Relaxed structures from a DFT study of Co (P63/mmc); under a constant hydrostatic tension of 2 GPa, in tension along [2-1-10]

They can include metastable forms, forms that only their symmetry keeps from distorting, and reference structures, such as a clean host or a free molecule. Many lattices were held, and may come from another functional.

The crystal (Co, net moment 3.2 μB), relaxed in PBEsol with the lattice free, under a hydrostatic tension of 2 GPa:
{"group": "P6_3/mmc", "cell": {"a": 2.464, "c": 3.98}, "sites": [["Co", "2c", "1/3", "2/3", 0.25]]}

The crystal (Co, net moment 3.2 μB), relaxed in PBEsol with its tensile strain held at 1% and its other strains free, under a hydrostatic tension of 2 GPa:
{"group": "Cmcm", "cell": {"a": 2.489, "b": 4.251, "c": 3.974}, "sites": [["Co", "4c", 0, 0.1682, 0.75]]}

The crystal (Co, net moment 3.2 μB), relaxed in PBEsol with its tensile strain held at 2.5% and its other strains free, under a hydrostatic tension of 2 GPa:
{"group": "Cmcm", "cell": {"a": 2.526, "b": 4.224, "c": 3.964}, "sites": [["Co", "4c", 0, 0.1707, 0.75]]}

The crystal (Co, net moment 3.2 μB), relaxed in PBEsol with its tensile strain held at 5% and its other strains free, under a hydrostatic tension of 2 GPa:
{"group": "Cmcm", "cell": {"a": 2.587, "b": 4.177, "c": 3.947}, "sites": [["Co", "4c", 0, 0.1757, 0.75]]}

The crystal (Co, net moment 3.2 μB), relaxed in PBEsol with its tensile strain held at 7.5% and its other strains free, under a hydrostatic tension of 2 GPa:
{"group": "Cmcm", "cell": {"a": 2.649, "b": 4.127, "c": 3.928}, "sites": [["Co", "4c", 0, 0.1814, 0.75]]}

The crystal (Co, net moment 3.2 μB), relaxed in PBEsol with its tensile strain held at 10% and its other strains free, under a hydrostatic tension of 2 GPa:
{"group": "Cmcm", "cell": {"a": 2.711, "b": 4.074, "c": 3.902}, "sites": [["Co", "4c", 0, 0.1882, 0.75]]}

The crystal (Co, net moment 3.2 μB), relaxed in PBEsol with its tensile strain held at 6.25% and its other strains free, under a hydrostatic tension of 2 GPa:
{"group": "Cmcm", "cell": {"a": 2.618, "b": 4.153, "c": 3.938}, "sites": [["Co", "4c", 0, 0.1784, 0.25]]}

The crystal (Co, net moment 3.2 μB), relaxed in PBEsol with its tensile strain held at 8.35% and its other strains free, under a hydrostatic tension of 2 GPa:
{"group": "Cmcm", "cell": {"a": 2.67, "b": 4.109, "c": 3.919}, "sites": [["Co", "4c", 0, 0.1836, 0.25]]}

The crystal (Co, net moment 3.5 μB), relaxed in r2SCAN with the lattice free, under a hydrostatic tension of 2 GPa:
{"group": "P6_3/mmc", "cell": {"a": 2.476, "c": 4.027}, "sites": [["Co", "2c", "1/3", "2/3", 0.25]]}

The crystal (Co, net moment 3.5 μB), relaxed in r2SCAN with its tensile strain held at 1% and its other strains free, under a hydrostatic tension of 2 GPa:
{"group": "Cmcm", "cell": {"a": 2.501, "b": 4.261, "c": 4.024}, "sites": [["Co", "4c", 0, 0.1713, 0.25]]}

The crystal (Co, net moment 3.5 μB), relaxed in r2SCAN with its tensile strain held at 1.75% and its other strains free, under a hydrostatic tension of 2 GPa:
{"group": "Cmcm", "cell": {"a": 2.52, "b": 4.241, "c": 4.021}, "sites": [["Co", "4c", 0, 0.1748, 0.75]]}

The crystal (Co, net moment 3.5 μB), relaxed in r2SCAN with its tensile strain held at 2.13% and its other strains free, under a hydrostatic tension of 2 GPa:
{"group": "Cmcm", "cell": {"a": 2.529, "b": 4.23, "c": 4.019}, "sites": [["Co", "4c", 0, 0.3234, 0.25]]}

The crystal (Co, net moment 3.5 μB), relaxed in r2SCAN with its tensile strain held at 3.12% and its other strains free, under a hydrostatic tension of 2 GPa:
{"group": "Cmcm", "cell": {"a": 2.554, "b": 4.201, "c": 4.017}, "sites": [["Co", "4c", 0, 0.1825, 0.25]]}

The crystal (Co, net moment 3.5 μB), relaxed in r2SCAN with its tensile strain held at 2.5% and its other strains free, under a hydrostatic tension of 2 GPa:
{"group": "Cmcm", "cell": {"a": 2.538, "b": 4.22, "c": 4.018}, "sites": [["Co", "4c", 0, 0.1785, 0.75]]}

The crystal (Co, net moment 3.5 μB), relaxed in r2SCAN with its tensile strain held at 2.77% and its other strains free, under a hydrostatic tension of 2 GPa:
{"group": "Cmcm", "cell": {"a": 2.545, "b": 4.212, "c": 4.017}, "sites": [["Co", "4c", 0, 0.18, 0.75]]}

The crystal (Co, net moment 3.3 μB), relaxed in RPBE with the lattice free, under a hydrostatic tension of 2 GPa:
{"group": "P6_3/mmc", "cell": {"a": 2.525, "c": 4.086}, "sites": [["Co", "2c", "1/3", "2/3", 0.25]]}

The crystal (Co, net moment 3.3 μB), relaxed in RPBE with its tensile strain held at 1% and its other strains free, under a hydrostatic tension of 2 GPa:
{"group": "Cmcm", "cell": {"a": 2.55, "b": 4.354, "c": 4.079}, "sites": [["Co", "4c", 0, 0.1685, 0.75]]}

The crystal (Co, net moment 3.3 μB), relaxed in RPBE with its tensile strain held at 2.5% and its other strains free, under a hydrostatic tension of 2 GPa:
{"group": "Cmcm", "cell": {"a": 2.588, "b": 4.325, "c": 4.07}, "sites": [["Co", "4c", 0, 0.1717, 0.75]]}

The crystal (Co, net moment 3.3 μB), relaxed in RPBE with its tensile strain held at 5% and its other strains free, under a hydrostatic tension of 2 GPa:
{"group": "Cmcm", "cell": {"a": 2.651, "b": 4.274, "c": 4.054}, "sites": [["Co", "4c", 0, 0.1777, 0.75]]}

The crystal (Co, net moment 3.4 μB), relaxed in RPBE with its tensile strain held at 7.5% and its other strains free, under a hydrostatic tension of 2 GPa:
{"group": "Cmcm", "cell": {"a": 2.715, "b": 4.219, "c": 4.032}, "sites": [["Co", "4c", 0, 0.1849, 0.75]]}

The crystal (Co, net moment 3.4 μB), relaxed in RPBE with its tensile strain held at 10% and its other strains free, under a hydrostatic tension of 2 GPa:
{"group": "Cmcm", "cell": {"a": 2.778, "b": 4.162, "c": 4.004}, "sites": [["Co", "4c", 0, 0.1942, 0.75]]}

The crystal (Co, net moment 3.3 μB), relaxed in RPBE with its tensile strain held at 6.25% and its other strains free, under a hydrostatic tension of 2 GPa:
{"group": "Cmcm", "cell": {"a": 2.683, "b": 4.247, "c": 4.044}, "sites": [["Co", "4c", 0, 0.181, 0.75]]}

The crystal (Co, net moment 3.4 μB), relaxed in RPBE with its tensile strain held at 6.8% and its other strains free, under a hydrostatic tension of 2 GPa:
{"group": "Cmcm", "cell": {"a": 2.697, "b": 4.234, "c": 4.038}, "sites": [["Co", "4c", 0, 0.1827, 0.75]]}
